Relaxed crystal structures

URhB4 (Pbam), relaxed in r2SCAN:
{"group": "Pbam", "cell": {"a": 6.016, "b": 11.664, "c": 3.527}, "sites": [["U", "4g", 0.1284, 0.1502, 0], ["Rh", "4g", 0.1384, 0.4078, 0], ["B", "4h", 0.0262, 0.6916, 0.5], ["B", "4h", 0.1154, 0.5465, 0.5], ["B", "4h", 0.1329, 0.9661, 0.5], ["B", "4h", 0.2118, 0.812, 0.5]]}

NpRuB4 (Pbam), relaxed in r2SCAN:
{"group": "Pbam", "cell": {"a": 6.006, "b": 11.626, "c": 3.532}, "sites": [["Np", "4g", 0.1262, 0.1505, 0], ["Ru", "4g", 0.1376, 0.4079, 0], ["B", "4h", 0.0273, 0.6907, 0.5], ["B", "4h", 0.113, 0.5462, 0.5], ["B", "4h", 0.1364, 0.9686, 0.5], ["B", "4h", 0.2154, 0.814, 0.5]]}

NpMnB4 (Pbam), relaxed in r2SCAN:
{"group": "Pbam", "cell": {"a": 5.941, "b": 11.572, "c": 3.472}, "sites": [["Np", "4g", 0.1271, 0.1487, 0], ["Mn", "4g", 0.1315, 0.4132, 0], ["B", "4h", 0.0209, 0.6915, 0.5], ["B", "4h", 0.1128, 0.5473, 0.5], ["B", "4h", 0.1378, 0.9674, 0.5], ["B", "4h", 0.2142, 0.8135, 0.5]]}
